Relaxed structures: Pca21 HfO2(100) on I4/mmm Ca2ZnN2(001)

1 cell of HfO2(100) on 2 of Ca2ZnN2(001), with [001] along [1-10]; the film is strained by +0.5% and +0.0% in the plane and −0.1% along its normal. The learned potential PET-MAD placed the film on the substrate, for up to three pairs of terminations. DFT then relaxed up to 6 Å on each side of the interface, with the rest of the substrate held and the rest of the film rigid, and the same atoms of each slab alone.

The interface (16 Ca, 14 Hf, 16 N, 28 O and 8 Zn atoms), relaxed in r2SCAN+rVV10:
82
Lattice="3.5633 3.5633 0 -3.5633 3.5633 0 0 0 56" pbc="T T F"
Ca 0.001 0.002 6.707
Ca 0.001 3.565 6.707
N -1.784 1.784 6.949
N 1.78 1.784 6.949
Zn -1.78 1.784 8.776
Zn 1.783 1.784 8.776
N -1.779 1.78 10.595
N -1.779 5.343 10.595
Ca -3.563 3.562 10.798
Ca 0 3.562 10.798
Ca -1.782 1.782 12.965
Ca 1.782 1.782 12.965
N 0 0 13.177
N 0 3.563 13.177
Zn 0 0 15.004
Zn 0 3.563 15.004
N 0 0 16.83
N 0 3.563 16.83
Ca -1.782 1.782 17.042
Ca 1.782 1.782 17.042
Ca 0 0 19.23
Ca 0 3.563 19.23
N -1.782 1.782 19.442
N 1.782 1.782 19.442
Zn -1.782 1.782 21.268
Zn 1.782 1.782 21.268
N -1.782 1.782 23.095
N 1.782 1.782 23.095
Ca 0 0 23.307
Ca 0 3.563 23.307
Ca 1.786 1.792 25.513
Ca 1.778 5.345 25.518
N -0.004 7.122 25.544
N -0.005 3.564 25.964
Zn 0.04 0.049 27.349
Zn -0.042 3.569 27.792
N 0.066 0.11 29.113
Ca 1.85 1.871 29.588
N -0.056 3.608 29.7
Ca 1.789 5.314 29.655
O 1.995 3.26 31.419
O -1.924 2.796 31.639
Hf 0.017 3.359 31.922
Hf -0.006 6.844 32.653
O 0.251 1.712 33.136
O -0.405 4.867 33.14
O 1.983 3.466 34.097
O -2.29 3.169 34.382
Hf -1.904 5.162 34.862
Hf 1.656 5.019 35.339
O -0.258 4.503 35.845
O 0.03 1.435 36.197
O 1.782 3.192 36.622
O -2.042 2.663 37.072
Hf -0.059 3.253 37.593
Hf -0.181 6.941 37.933
O -0.772 4.951 38.455
O -0.261 1.671 38.987
O 1.519 3.454 39.149
O -2.552 3.168 39.68
Hf -1.962 5.16 40.203
Hf 1.724 5.035 40.544
O -0.261 4.445 41.065
O 0.021 1.388 41.597
O 1.804 3.17 41.759
O -2.042 2.663 42.292
Hf -0.059 3.253 42.813
Hf -0.181 6.941 43.153
O -0.772 4.951 43.676
O -0.26 1.66 44.155
O 1.532 3.44 44.465
O -2.491 3.186 44.881
Hf -1.974 5.125 45.455
Hf 1.699 5.053 45.776
O -0.25 4.637 46.374
O -0.037 1.462 46.708
O 1.735 3.27 47.249
O -1.995 2.921 47.496
Hf -0.135 3.257 48.182
Hf -0.147 6.922 48.359
O -0.25 5.032 49.108
O -0.089 1.547 49.293

The strained slab of Pca21 HfO2(100) alone (14 Hf and 28 O atoms), relaxed in r2SCAN+rVV10:
42
Lattice="3.5633 3.5633 0 -3.5633 3.5633 0 0 0 32" pbc="T T F"
O 1.674 3.365 7.088
O -1.972 3.197 7.289
Hf -0.071 3.305 8.021
Hf -0.182 6.877 8.198
O -0.519 5.015 8.884
O -0.173 1.622 9.129
O 1.579 3.41 9.667
O -2.388 3.196 10.015
Hf -1.945 5.146 10.6
Hf 1.688 5.038 10.918
O -0.251 4.505 11.49
O 0 1.413 11.909
O 1.787 3.176 12.217
O -2.048 2.672 12.698
Hf -0.065 3.263 13.219
Hf 3.376 3.387 13.559
O -0.778 4.96 14.082
O -0.267 1.681 14.613
O 1.513 3.464 14.775
O -2.558 3.178 15.306
Hf 1.595 1.606 15.829
Hf 1.717 5.045 16.17
O -0.267 4.455 16.691
O 0.015 1.398 17.223
O 1.797 3.179 17.385
O -2.048 2.672 17.919
Hf -0.065 3.263 18.439
Hf 3.376 3.387 18.779
O -0.778 4.96 19.302
O -0.266 1.67 19.781
O 1.526 3.449 20.091
O -2.497 3.195 20.507
Hf -1.981 5.134 21.081
Hf 1.693 5.063 21.402
O -0.256 4.646 22
O -0.043 1.472 22.334
O 1.729 3.279 22.875
O -2.001 2.931 23.122
Hf -0.141 3.266 23.808
Hf -0.153 6.931 23.985
O -0.257 5.042 24.734
O -0.095 1.556 24.919
